Relaxed structures from a DFT study of Fe on Mo's site in free-standing monolayer 2H-MoTe2

They can include metastable forms and reference structures, such as a clean host or a free molecule. Learned potentials proposed many of the starting structures, and made any amorphous part.

A slab (FeMo35Te72, charge +2), relaxed in r2SCAN+rVV10:
108
Lattice="21.2375 0 0 -10.6187 18.3922 0 0 0 20" pbc="T T F"
Te 7.087 2.046 8.2
Te 10.62 2.048 8.191
Te 14.152 2.045 8.204
Te 3.559 2.056 8.178
Te 17.679 2.053 8.183
Te -1.769 5.12 8.174
Te 1.77 5.121 8.174
Te 5.315 5.115 8.202
Te 8.851 5.111 8.198
Te 12.387 5.11 8.198
Te 15.923 5.113 8.202
Te -3.544 8.172 8.201
Te 0.002 8.17 8.213
Te 3.546 8.173 8.205
Te 7.083 8.173 8.194
Te 10.618 8.173 8.199
Te 14.154 8.172 8.19
Te -5.315 11.237 8.201
Te -1.769 11.24 8.198
Te 1.773 11.241 8.202
Te 5.316 11.238 8.209
Te 8.846 11.233 8.207
Te 12.389 11.233 8.203
Te -7.07 14.3 8.174
Te -3.543 14.309 8.211
Te 0.003 14.306 8.201
Te 3.546 14.308 8.219
Te 7.069 14.299 8.182
Te 10.617 14.283 8.184
Te -5.299 17.365 8.172
Te -1.768 17.377 8.202
Te 1.772 17.376 8.206
Te 5.3 17.364 8.181
Te 0.001 2.012 8.303
Te -8.877 17.387 8.303
Te 8.876 17.385 8.308
Fe 0 0.002 10.001
Mo 3.613 0.031 9.996
Mo 10.619 0.015 9.997
Mo 17.627 0.03 10.004
Mo 1.833 3.114 9.997
Mo 5.31 3.066 9.995
Mo 8.856 3.064 9.995
Mo 12.383 3.065 9.996
Mo 15.928 3.066 9.998
Mo 19.406 3.113 9.999
Mo -3.528 6.119 9.996
Mo 0.001 6.097 9.997
Mo 3.529 6.118 9.998
Mo 7.081 6.137 9.996
Mo 10.619 6.131 9.995
Mo 14.156 6.137 9.995
Mo -1.777 9.196 9.997
Mo 1.778 9.197 10
Mo 5.323 9.189 10.001
Mo 8.845 9.191 9.999
Mo 12.393 9.191 9.996
Mo 15.915 9.189 9.995
Mo -7.084 12.278 9.996
Mo -3.544 12.255 9.995
Mo 0 12.262 9.999
Mo 3.544 12.256 10.004
Mo 7.085 12.277 10.005
Mo 10.619 12.26 10
Mo 8.84 15.25 10.005
Mo -5.338 15.345 9.995
Mo -1.765 15.334 9.997
Mo 1.767 15.334 10.002
Mo 5.339 15.344 10.006
Mo 12.399 15.25 9.999
Mo -3.556 18.389 9.995
Mo 3.557 18.39 10.002
Te 0.002 2.013 11.694
Te -8.874 17.388 11.694
Te 8.877 17.387 11.699
Te 7.087 2.046 11.79
Te 10.619 2.049 11.801
Te 14.151 2.048 11.794
Te 3.561 2.056 11.815
Te 17.678 2.058 11.819
Te -1.77 5.122 11.821
Te 1.77 5.122 11.821
Te 5.316 5.114 11.791
Te 8.852 5.11 11.793
Te 12.387 5.111 11.793
Te 15.922 5.116 11.791
Te -3.545 8.172 11.79
Te 0 8.169 11.783
Te 3.545 8.171 11.794
Te 7.084 8.17 11.804
Te 10.62 8.171 11.794
Te 14.155 8.172 11.8
Te -5.314 11.236 11.79
Te -1.771 11.24 11.796
Te 1.769 11.239 11.8
Te 5.315 11.235 11.797
Te 8.849 11.23 11.796
Te 12.392 11.231 11.792
Te -7.067 14.299 11.82
Te -3.544 14.308 11.781
Te -0.001 14.306 11.798
Te 3.544 14.308 11.789
Te 7.07 14.299 11.828
Te 10.621 14.281 11.819
Te -5.298 17.365 11.819
Te -1.77 17.377 11.791
Te 1.769 17.378 11.795
Te 5.299 17.366 11.827

A slab (FeMo35Te72, charge +2, net moment 2 μB), relaxed in r2SCAN+rVV10:
108
Lattice="21.2375 0 0 -10.6187 18.3922 0 0 0 20" pbc="T T F"
Te 7.1 2.045 8.211
Te 10.627 2.048 8.196
Te 14.152 2.045 8.202
Te 17.685 2.043 8.191
Te 3.587 2.071 8.171
Te -1.763 5.108 8.173
Te 1.775 5.124 8.156
Te 5.321 5.128 8.211
Te 8.858 5.115 8.204
Te 12.392 5.112 8.205
Te 15.93 5.109 8.212
Te -3.545 8.169 8.206
Te -0.001 8.16 8.225
Te 3.545 8.175 8.207
Te 7.087 8.18 8.197
Te 10.623 8.176 8.205
Te 14.156 8.173 8.195
Te -5.317 11.238 8.205
Te -1.774 11.237 8.201
Te 1.764 11.237 8.203
Te 5.307 11.234 8.209
Te 8.847 11.233 8.202
Te 12.389 11.241 8.211
Te -7.076 14.311 8.172
Te -3.553 14.311 8.224
Te -0.005 14.301 8.202
Te 3.529 14.299 8.21
Te 7.055 14.29 8.19
Te 10.611 14.295 8.19
Te -5.294 17.368 8.155
Te -1.767 17.375 8.205
Te 1.764 17.372 8.209
Te 5.284 17.358 8.19
Te 8.818 17.353 8.242
Te 0.028 1.981 8.34
Te -8.889 17.426 8.339
Mo 10.618 0.014 10.002
Mo 14.162 0.003 10.003
Mo 17.647 0.002 10.001
Mo 3.674 0.066 9.998
Mo 1.894 3.15 9.999
Mo 5.32 3.073 10
Mo 8.869 3.068 10.001
Mo 12.389 3.065 10.002
Mo 15.926 3.054 10.001
Mo 19.415 3.111 10
Mo -3.515 6.116 10.001
Mo 0.009 6.071 10.001
Mo 3.517 6.122 10.001
Mo 7.09 6.147 10.002
Mo 10.624 6.134 10.002
Mo 14.16 6.138 10.001
Mo -1.784 9.195 10.002
Mo 1.78 9.198 10.003
Mo 5.321 9.189 10.003
Mo 8.849 9.197 10.002
Mo 12.396 9.194 10.001
Mo 15.914 9.188 10.001
Mo -3.547 12.25 10.001
Mo -7.08 12.29 10
Mo -0.007 12.258 10.003
Mo 3.534 12.255 10.004
Mo 7.083 12.263 10.003
Mo 10.607 12.266 10.001
Mo -1.763 15.335 10.001
Mo 1.761 15.326 10.003
Mo 5.31 15.327 10.003
Mo 8.825 15.282 10.001
Mo 12.402 15.26 9.999
Mo -5.357 15.365 10
Fe 10.466 18.303 9.999
Mo -3.559 18.377 10
Te 0.029 1.979 11.658
Te -8.889 17.427 11.659
Te 7.099 2.044 11.79
Te 10.627 2.049 11.808
Te 14.152 2.046 11.802
Te 17.686 2.044 11.811
Te 3.586 2.07 11.827
Te -1.763 5.108 11.828
Te 1.775 5.122 11.845
Te 5.32 5.126 11.791
Te 8.858 5.114 11.799
Te 12.392 5.112 11.799
Te 15.93 5.109 11.791
Te -3.546 8.168 11.796
Te -0.002 8.158 11.778
Te 3.544 8.173 11.798
Te 7.087 8.179 11.808
Te 10.624 8.176 11.799
Te 14.156 8.173 11.807
Te -5.318 11.238 11.796
Te -1.776 11.237 11.803
Te 1.763 11.237 11.803
Te 5.308 11.234 11.798
Te 8.848 11.234 11.802
Te 12.39 11.242 11.791
Te -7.077 14.312 11.827
Te -3.554 14.312 11.777
Te -0.006 14.301 11.803
Te 3.529 14.3 11.797
Te 7.057 14.291 11.815
Te 10.613 14.296 11.811
Te -5.295 17.368 11.843
Te -1.769 17.375 11.797
Te 1.764 17.372 11.797
Te 5.285 17.359 11.815
Te 8.82 17.354 11.759

A slab (FeMo35Te72, charge +2, net moment 4 μB), relaxed in r2SCAN+rVV10:
108
Lattice="21.2375 0 0 -10.6187 18.3922 0 0 0 20" pbc="T T F"
Te -1.768 5.116 8.149
Te 1.767 5.116 8.148
Te 7.093 2.046 8.214
Te 14.144 2.046 8.216
Te 3.577 2.057 8.179
Te 10.618 2.051 8.187
Te 17.659 2.056 8.18
Te 5.311 5.126 8.208
Te 8.852 5.119 8.206
Te 12.385 5.118 8.206
Te 15.926 5.126 8.208
Te -3.545 8.171 8.208
Te 0 8.154 8.228
Te 3.544 8.172 8.208
Te 7.085 8.182 8.194
Te 10.618 8.184 8.199
Te 14.152 8.182 8.195
Te -5.31 11.236 8.2
Te -1.767 11.236 8.198
Te 1.766 11.235 8.198
Te 5.309 11.237 8.201
Te 8.847 11.245 8.208
Te 12.389 11.245 8.208
Te -7.056 14.297 8.175
Te -3.537 14.303 8.221
Te -0.001 14.298 8.194
Te 3.535 14.302 8.221
Te 7.054 14.297 8.175
Te 10.617 14.314 8.2
Te -5.269 17.355 8.155
Te -1.76 17.373 8.205
Te 1.758 17.372 8.205
Te 5.268 17.354 8.156
Te -8.812 17.387 8.295
Te 8.811 17.388 8.296
Te -0.001 1.959 8.378
Mo 3.695 0.042 10
Mo 10.618 0.022 10
Mo 17.541 0.043 10
Mo 5.308 3.077 10
Mo 8.868 3.067 10
Mo 12.368 3.068 10
Mo 15.93 3.078 10
Mo 1.885 3.164 10
Mo 19.352 3.163 10
Mo -3.507 6.113 10
Mo 0 6.055 10
Mo 3.506 6.114 10
Mo 7.079 6.148 10
Mo 10.618 6.147 10
Mo 14.158 6.148 10
Mo -1.781 9.198 10
Mo 1.78 9.197 10
Mo 5.323 9.196 10
Mo 8.847 9.199 10
Mo 12.389 9.198 10
Mo 15.913 9.196 10
Mo -3.54 12.244 10
Mo 3.538 12.244 10
Mo -7.071 12.278 10
Mo -0.001 12.26 10
Mo 7.07 12.278 10
Mo 10.617 12.275 10
Mo -8.802 15.272 10
Mo -1.752 15.329 10
Mo 1.75 15.328 10.001
Mo 8.799 15.272 10
Mo -5.333 15.352 10
Mo 5.331 15.351 10
Fe 10.618 18.212 10
Mo -3.549 18.372 10
Mo 3.547 18.371 10.001
Te 0 1.959 11.621
Te -8.812 17.388 11.704
Te 8.812 17.389 11.704
Te 7.093 2.046 11.786
Te 14.144 2.046 11.785
Te 3.577 2.057 11.82
Te 10.618 2.051 11.813
Te 17.66 2.056 11.821
Te 5.311 5.126 11.792
Te 8.852 5.118 11.795
Te 12.385 5.119 11.795
Te 15.926 5.126 11.793
Te -3.545 8.172 11.792
Te 0 8.153 11.773
Te 3.544 8.171 11.793
Te 7.084 8.182 11.806
Te 10.618 8.184 11.802
Te 14.152 8.182 11.806
Te -5.31 11.237 11.8
Te -1.768 11.235 11.803
Te 1.766 11.235 11.803
Te 5.309 11.236 11.8
Te 8.847 11.245 11.793
Te 12.389 11.245 11.792
Te -7.056 14.297 11.825
Te -3.538 14.303 11.78
Te -0.001 14.298 11.807
Te 3.536 14.302 11.78
Te 7.055 14.297 11.825
Te 10.618 14.315 11.8
Te -5.27 17.356 11.845
Te -1.76 17.373 11.796
Te 1.758 17.372 11.796
Te 5.269 17.355 11.845
Te -1.767 5.116 11.852
Te 1.767 5.116 11.852

A slab (FeMo35Te72, charge +2, net moment 6 μB), relaxed in r2SCAN+rVV10:
108
Lattice="21.2375 0 0 -10.6187 18.3922 0 0 0 20" pbc="T T F"
Te -1.769 5.156 8.142
Te -7.039 14.282 8.145
Te 7.042 14.286 8.139
Te 5.272 17.348 8.138
Te 7.086 2.038 8.216
Te 10.62 2.047 8.189
Te 14.151 2.038 8.213
Te 3.555 2.052 8.187
Te 17.684 2.054 8.204
Te 1.769 5.148 8.151
Te 5.308 5.119 8.213
Te 8.851 5.11 8.204
Te 12.389 5.11 8.205
Te 15.931 5.121 8.212
Te -3.545 8.181 8.205
Te 0.002 8.176 8.227
Te 3.546 8.181 8.203
Te 7.083 8.174 8.188
Te 10.62 8.174 8.204
Te 14.156 8.173 8.192
Te -5.305 11.231 8.204
Te -1.764 11.242 8.194
Te 1.767 11.243 8.192
Te 5.309 11.232 8.202
Te 8.841 11.237 8.213
Te 12.4 11.236 8.211
Te -3.537 14.305 8.227
Te 0.002 14.301 8.192
Te 3.541 14.306 8.228
Te 10.622 14.288 8.199
Te -5.274 17.35 8.154
Te -1.76 17.372 8.203
Te 1.762 17.375 8.204
Te 0 2.06 8.346
Te -8.83 17.36 8.337
Te 8.842 17.367 8.35
Fe 0.023 0.001 10.003
Mo 3.701 0.025 10.002
Mo 10.618 0.019 10
Mo 17.519 0.003 10.001
Mo 5.298 3.063 10.001
Mo 8.864 3.061 10
Mo 12.375 3.06 10
Mo 15.925 3.069 10.001
Mo -1.86 3.219 10.003
Mo 1.875 3.196 10.002
Mo -3.506 6.131 10.002
Mo -0.003 6.085 10.001
Mo 3.508 6.132 10
Mo 7.081 6.146 10
Mo 10.619 6.132 10
Mo 14.159 6.144 10.001
Mo -1.783 9.21 10.001
Mo 1.786 9.213 10
Mo 5.326 9.188 9.999
Mo 8.838 9.187 10
Mo 12.4 9.19 10.001
Mo 15.914 9.188 10.001
Mo -3.533 12.243 10.001
Mo 3.537 12.24 9.999
Mo -7.062 12.289 10.001
Mo 0.003 12.263 10
Mo 7.063 12.294 9.999
Mo 10.622 12.261 10
Mo 8.769 15.17 10
Mo 12.47 15.175 10.001
Mo -5.349 15.346 10.001
Mo -1.746 15.333 10
Mo 1.75 15.335 10
Mo 5.355 15.354 9.999
Mo -3.552 18.362 10.001
Mo 3.56 18.362 10
Te 0.001 2.061 11.66
Te -8.829 17.359 11.669
Te 8.84 17.365 11.654
Te 7.086 2.038 11.785
Te 10.62 2.047 11.812
Te 14.15 2.037 11.788
Te 3.556 2.053 11.816
Te 17.684 2.053 11.8
Te 5.308 5.119 11.787
Te 8.85 5.11 11.796
Te 12.388 5.11 11.796
Te 15.93 5.121 11.791
Te -3.545 8.182 11.797
Te 0.002 8.177 11.774
Te 3.546 8.182 11.796
Te 7.083 8.174 11.811
Te 10.62 8.174 11.797
Te 14.156 8.173 11.81
Te -5.305 11.232 11.797
Te -1.764 11.243 11.807
Te 1.768 11.244 11.807
Te 5.309 11.232 11.796
Te 8.84 11.237 11.786
Te 12.399 11.236 11.79
Te -3.536 14.305 11.775
Te 0.003 14.301 11.808
Te 3.542 14.306 11.771
Te 10.621 14.289 11.802
Te -5.273 17.35 11.849
Te -1.759 17.372 11.798
Te 1.762 17.374 11.796
Te 1.77 5.15 11.852
Te -1.769 5.157 11.862
Te -7.039 14.281 11.858
Te 7.042 14.285 11.858
Te 5.271 17.347 11.861

A slab (FeMo35Te72, net moment 2 μB), relaxed in r2SCAN+rVV10:
108
Lattice="21.2375 0 0 -10.6187 18.3922 0 0 0 20" pbc="T T F"
Te 7.088 2.044 8.212
Te 10.618 2.047 8.204
Te 14.149 2.044 8.212
Te 3.572 2.059 8.178
Te 17.665 2.059 8.179
Te -1.768 5.101 8.182
Te 1.766 5.101 8.183
Te 5.309 5.121 8.215
Te 8.85 5.115 8.205
Te 12.387 5.115 8.205
Te 15.927 5.121 8.215
Te -3.54 8.174 8.204
Te -0.001 8.158 8.223
Te 3.538 8.174 8.203
Te 7.08 8.181 8.201
Te 10.618 8.184 8.21
Te 14.156 8.181 8.202
Te -5.308 11.24 8.21
Te -1.768 11.236 8.201
Te 1.766 11.236 8.201
Te 5.306 11.239 8.21
Te 8.846 11.25 8.208
Te 12.39 11.25 8.208
Te -7.055 14.303 8.176
Te -3.535 14.305 8.214
Te -0.001 14.301 8.204
Te 3.533 14.305 8.213
Te 7.054 14.302 8.176
Te 10.618 14.321 8.216
Te -5.288 17.364 8.186
Te -1.763 17.37 8.202
Te 1.761 17.37 8.201
Te 5.286 17.363 8.185
Te -8.846 17.395 8.296
Te 8.842 17.394 8.294
Te -0.001 1.92 8.359
Mo 10.618 0.002 10
Mo 3.641 0.058 10
Mo 17.595 0.056 10
Mo 1.857 3.098 10.001
Mo 5.313 3.07 10
Mo 8.855 3.072 10
Mo 12.381 3.071 10
Mo 15.923 3.07 10
Mo 19.38 3.1 10
Mo -3.519 6.136 10.001
Mo -0.001 6.088 10.001
Mo 3.518 6.136 10
Mo 7.086 6.144 10
Mo 10.618 6.136 10
Mo 14.151 6.144 10
Mo -1.779 9.199 10
Mo 1.778 9.198 10
Mo 5.31 9.192 10
Mo 8.842 9.207 10
Mo 12.394 9.207 10
Mo 15.926 9.193 10.001
Mo -7.075 12.282 10
Mo -3.533 12.256 10
Mo -0.001 12.256 10
Mo 3.531 12.256 10
Mo 7.073 12.282 10
Mo 10.618 12.269 10
Mo -8.79 15.285 10
Mo -5.32 15.33 10
Mo -1.761 15.332 10
Mo 1.76 15.331 10
Mo 5.318 15.33 9.999
Mo 8.789 15.284 10
Fe 10.615 18.24 10
Mo -3.531 18.377 10
Mo 3.53 18.377 10
Te -0.001 1.92 11.641
Te -8.846 17.395 11.704
Te 8.842 17.394 11.706
Te 7.088 2.044 11.788
Te 10.618 2.047 11.796
Te 14.149 2.044 11.788
Te 3.572 2.059 11.822
Te 17.665 2.058 11.821
Te -1.768 5.101 11.819
Te 1.766 5.101 11.818
Te 5.309 5.121 11.786
Te 8.85 5.115 11.796
Te 12.387 5.115 11.795
Te 15.927 5.121 11.786
Te -3.54 8.174 11.797
Te -0.001 8.159 11.778
Te 3.539 8.174 11.797
Te 7.08 8.181 11.799
Te 10.618 8.184 11.79
Te 14.156 8.181 11.799
Te -5.308 11.24 11.791
Te -1.767 11.236 11.799
Te 1.766 11.236 11.799
Te 5.306 11.24 11.79
Te 8.846 11.251 11.792
Te 12.39 11.251 11.792
Te -7.056 14.303 11.824
Te -3.535 14.305 11.787
Te -0.001 14.301 11.796
Te 3.533 14.305 11.786
Te 7.054 14.303 11.823
Te 10.618 14.321 11.784
Te -5.288 17.364 11.815
Te -1.763 17.37 11.799
Te 1.761 17.37 11.798
Te 5.286 17.363 11.815

A slab (FeMo35Te72, net moment 2 μB), relaxed in r2SCAN+rVV10:
108
Lattice="21.2375 0 0 -10.6187 18.3922 0 0 0 20" pbc="T T F"
Te 7.09 2.045 8.212
Te 10.62 2.048 8.204
Te 14.151 2.045 8.213
Te 3.574 2.059 8.179
Te 17.669 2.059 8.179
Te -1.765 5.103 8.181
Te 1.768 5.102 8.182
Te 5.311 5.122 8.214
Te 8.852 5.116 8.205
Te 12.389 5.116 8.205
Te 15.93 5.122 8.215
Te -3.538 8.175 8.203
Te 0.001 8.16 8.223
Te 3.54 8.175 8.203
Te 7.082 8.182 8.201
Te 10.62 8.185 8.21
Te 14.158 8.182 8.202
Te -5.306 11.241 8.21
Te -1.766 11.237 8.202
Te 1.768 11.237 8.201
Te 5.308 11.241 8.21
Te 8.848 11.252 8.208
Te 12.392 11.252 8.208
Te -7.054 14.304 8.177
Te -3.533 14.306 8.213
Te 0.001 14.302 8.204
Te 3.536 14.306 8.214
Te 7.056 14.304 8.176
Te 10.62 14.322 8.215
Te -5.285 17.365 8.185
Te -1.761 17.371 8.202
Te 1.764 17.371 8.202
Te 5.289 17.365 8.185
Te -8.843 17.395 8.294
Te 8.846 17.395 8.296
Te 0.002 1.921 8.359
Mo 10.621 0.003 10
Mo 3.642 0.056 10
Mo 17.598 0.057 10
Mo 1.858 3.101 10
Mo 5.316 3.071 10
Mo 8.858 3.072 10
Mo 12.383 3.073 10
Mo 15.926 3.07 10
Mo 19.384 3.101 10
Mo -3.516 6.137 10
Mo 0.001 6.089 10
Mo 3.519 6.137 10
Mo 7.087 6.145 10
Mo 10.621 6.137 10
Mo 14.153 6.145 10
Mo -5.309 9.194 10
Mo -1.777 9.199 10
Mo 1.78 9.2 10
Mo 5.313 9.194 10
Mo 8.844 9.208 10
Mo 12.396 9.208 10
Mo -7.073 12.283 10
Mo -3.531 12.257 10
Mo 0.002 12.257 10
Mo 3.533 12.257 10
Mo 7.075 12.283 10
Mo 10.62 12.27 10
Mo -8.79 15.286 10
Mo -5.317 15.331 10
Mo -1.76 15.332 10
Mo 1.762 15.333 10
Mo 5.32 15.331 10
Mo 8.791 15.284 10
Fe 10.622 18.241 10
Mo -3.53 18.379 10
Mo 3.533 18.378 10
Te 0.002 1.921 11.641
Te -8.843 17.395 11.706
Te 8.847 17.395 11.704
Te 7.09 2.045 11.788
Te 10.62 2.048 11.797
Te 14.151 2.045 11.788
Te 3.574 2.059 11.821
Te 17.669 2.059 11.821
Te -1.765 5.103 11.819
Te 1.768 5.102 11.819
Te 5.311 5.122 11.786
Te 8.852 5.116 11.795
Te 12.389 5.116 11.796
Te 15.93 5.122 11.786
Te -3.538 8.175 11.797
Te 0.001 8.16 11.778
Te 3.54 8.175 11.797
Te 7.082 8.182 11.799
Te 10.62 8.185 11.79
Te 14.158 8.182 11.799
Te -5.306 11.241 11.79
Te -1.766 11.237 11.799
Te 1.768 11.237 11.799
Te 5.308 11.241 11.79
Te 8.848 11.252 11.792
Te 12.392 11.252 11.792
Te -7.054 14.304 11.823
Te -3.533 14.306 11.787
Te 0.001 14.302 11.796
Te 3.536 14.306 11.786
Te 7.056 14.304 11.824
Te 10.62 14.322 11.785
Te -5.285 17.365 11.815
Te -1.761 17.371 11.798
Te 1.764 17.371 11.799
Te 5.289 17.365 11.815

A slab (FeMo35Te72), relaxed in r2SCAN+rVV10:
108
Lattice="21.2375 0 0 -10.6187 18.3922 0 0 0 20" pbc="T T F"
Te 7.101 2.04 8.22
Te 10.628 2.043 8.206
Te 14.156 2.038 8.198
Te 17.693 2.03 8.189
Te 3.602 2.08 8.158
Te -1.75 5.072 8.187
Te 1.783 5.111 8.175
Te 5.317 5.13 8.22
Te 8.858 5.114 8.2
Te 12.395 5.11 8.208
Te 15.939 5.098 8.22
Te -3.54 8.161 8.21
Te 0 8.151 8.227
Te 3.54 8.182 8.196
Te 7.083 8.183 8.206
Te 10.623 8.18 8.208
Te 14.16 8.175 8.199
Te -5.321 11.247 8.21
Te -1.779 11.235 8.2
Te 1.76 11.236 8.205
Te 5.3 11.237 8.205
Te 8.843 11.24 8.198
Te 12.384 11.255 8.22
Te -7.102 14.341 8.187
Te -3.56 14.316 8.227
Te -0.009 14.299 8.205
Te 3.527 14.298 8.202
Te 7.06 14.291 8.203
Te 10.604 14.307 8.189
Te -5.301 17.381 8.175
Te -1.763 17.367 8.196
Te 1.762 17.364 8.205
Te 5.288 17.361 8.203
Te 8.832 17.361 8.232
Te 0.059 1.899 8.382
Te -8.945 17.493 8.383
Mo 14.148 0.001 10
Mo 3.667 0.11 10
Mo 15.928 3.034 10
Mo 1.929 3.121 10
Mo 5.323 3.074 10
Mo 8.872 3.078 10
Mo 12.401 3.062 10
Mo 19.42 3.059 10
Mo -3.505 6.108 10
Mo 0.007 6.073 10
Mo 7.101 6.145 10
Mo 10.622 6.133 10
Mo 14.163 6.138 10
Mo 3.518 6.158 10
Mo -1.78 9.197 10
Mo 1.782 9.195 10
Mo 5.304 9.197 10
Mo 8.852 9.208 10
Mo 12.397 9.197 10
Mo 15.92 9.191 10
Mo -7.081 12.303 10
Mo -3.544 12.253 10
Mo -0.013 12.254 10
Mo 3.53 12.261 10
Mo 7.075 12.252 10
Mo 10.591 12.277 10
Mo -1.764 15.338 10
Mo 1.764 15.319 10
Mo 5.294 15.318 10
Mo 8.83 15.316 10
Mo 12.359 15.289 10
Mo -5.356 15.362 10
Fe 10.367 18.247 10
Mo -3.527 18.36 10
Mo -0.002 18.388 10
Mo 7.06 18.381 10
Te 0.059 1.899 11.618
Te -8.945 17.493 11.618
Te 7.101 2.04 11.779
Te 10.628 2.043 11.794
Te 14.155 2.038 11.802
Te 17.693 2.03 11.812
Te 3.602 2.08 11.842
Te -1.75 5.072 11.813
Te 1.783 5.111 11.825
Te 5.317 5.131 11.779
Te 8.858 5.114 11.8
Te 12.395 5.11 11.792
Te 15.939 5.098 11.781
Te -3.539 8.161 11.79
Te 0 8.152 11.773
Te 3.54 8.182 11.804
Te 7.083 8.183 11.794
Te 10.623 8.179 11.792
Te 14.16 8.175 11.801
Te -5.321 11.247 11.79
Te -1.778 11.235 11.8
Te 1.76 11.236 11.794
Te 5.3 11.237 11.794
Te 8.842 11.24 11.802
Te 12.384 11.255 11.781
Te -7.102 14.341 11.813
Te -3.559 14.317 11.773
Te -0.009 14.299 11.794
Te 3.527 14.298 11.797
Te 7.059 14.291 11.796
Te 10.604 14.307 11.812
Te -5.301 17.382 11.825
Te -1.763 17.367 11.804
Te 1.762 17.364 11.794
Te 5.287 17.36 11.796
Te 8.832 17.361 11.769

A slab (FeMo35Te72, net moment 4 μB), relaxed in r2SCAN+rVV10:
108
Lattice="21.2375 0 0 -10.6187 18.3922 0 0 0 20" pbc="T T F"
Te -1.758 5.174 8.122
Te 5.261 17.33 8.121
Te 7.087 2.044 8.209
Te 10.622 2.044 8.199
Te 14.164 2.031 8.208
Te 3.556 2.05 8.198
Te 1.768 5.137 8.179
Te 5.308 5.116 8.214
Te 8.854 5.109 8.206
Te 12.4 5.104 8.215
Te 15.944 5.113 8.208
Te -3.542 8.183 8.214
Te 0.006 8.184 8.22
Te 3.545 8.183 8.202
Te 7.083 8.174 8.203
Te 10.622 8.173 8.206
Te 14.161 8.174 8.199
Te -5.308 11.241 8.204
Te -1.769 11.245 8.2
Te 1.765 11.244 8.2
Te 5.306 11.234 8.202
Te 8.844 11.24 8.213
Te 12.394 11.235 8.209
Te -7.064 14.299 8.19
Te -3.536 14.305 8.211
Te -0.003 14.304 8.2
Te 3.535 14.297 8.219
Te 7.056 14.296 8.178
Te 10.623 14.291 8.197
Te -8.833 17.364 8.244
Te -5.294 17.363 8.19
Te -1.768 17.371 8.204
Te 1.763 17.371 8.213
Te -0.002 1.998 8.349
Te 17.722 2.031 8.261
Te 8.889 17.398 8.347
Mo 3.601 0.013 10
Mo 10.611 0.009 10
Mo 12.39 3.047 10
Mo 1.841 3.147 10
Mo 5.317 3.065 10.001
Mo 8.86 3.064 10
Mo 15.91 3.077 10
Mo -1.78 3.274 10
Mo -3.5 6.126 10
Mo -0.014 6.116 10
Mo 3.523 6.147 10
Mo 7.084 6.136 10
Mo 10.623 6.13 10
Mo 14.176 6.141 10
Mo -1.772 9.213 10
Mo 1.784 9.21 10
Mo 5.315 9.195 10
Mo 8.849 9.192 10
Mo 12.396 9.189 10
Mo 15.917 9.201 10
Mo 3.536 12.245 10
Mo -7.07 12.268 10
Mo -3.536 12.257 10
Mo -0.003 12.265 10
Mo 7.058 12.271 9.999
Mo 10.624 12.258 10
Mo 8.816 15.228 9.999
Mo -5.314 15.331 10
Mo -1.763 15.329 10
Mo 1.756 15.323 10
Mo 5.316 15.348 9.999
Mo 12.409 15.271 10
Fe -10.469 18.308 10
Mo 6.896 18.298 9.999
Mo -3.539 18.384 10
Mo 3.565 18.363 10
Te -0.002 1.998 11.651
Te 17.722 2.031 11.738
Te 8.889 17.398 11.651
Te 7.087 2.044 11.792
Te 10.622 2.044 11.802
Te 14.165 2.03 11.792
Te 3.556 2.05 11.803
Te 1.768 5.137 11.821
Te 5.308 5.116 11.787
Te 8.854 5.109 11.794
Te 12.4 5.104 11.786
Te 15.944 5.112 11.793
Te -3.542 8.183 11.787
Te 0.006 8.184 11.781
Te 3.545 8.183 11.798
Te 7.083 8.174 11.798
Te 10.622 8.173 11.794
Te 14.161 8.174 11.802
Te -5.308 11.241 11.796
Te -1.769 11.245 11.801
Te 1.766 11.244 11.8
Te 5.306 11.234 11.798
Te 8.843 11.24 11.786
Te 12.393 11.235 11.791
Te -7.064 14.299 11.81
Te -3.536 14.305 11.789
Te -0.003 14.304 11.8
Te 3.536 14.297 11.78
Te 7.056 14.296 11.82
Te 10.623 14.291 11.801
Te -8.833 17.364 11.756
Te -5.294 17.363 11.811
Te -1.768 17.371 11.796
Te 1.763 17.371 11.787
Te -1.758 5.174 11.879
Te 5.261 17.33 11.878
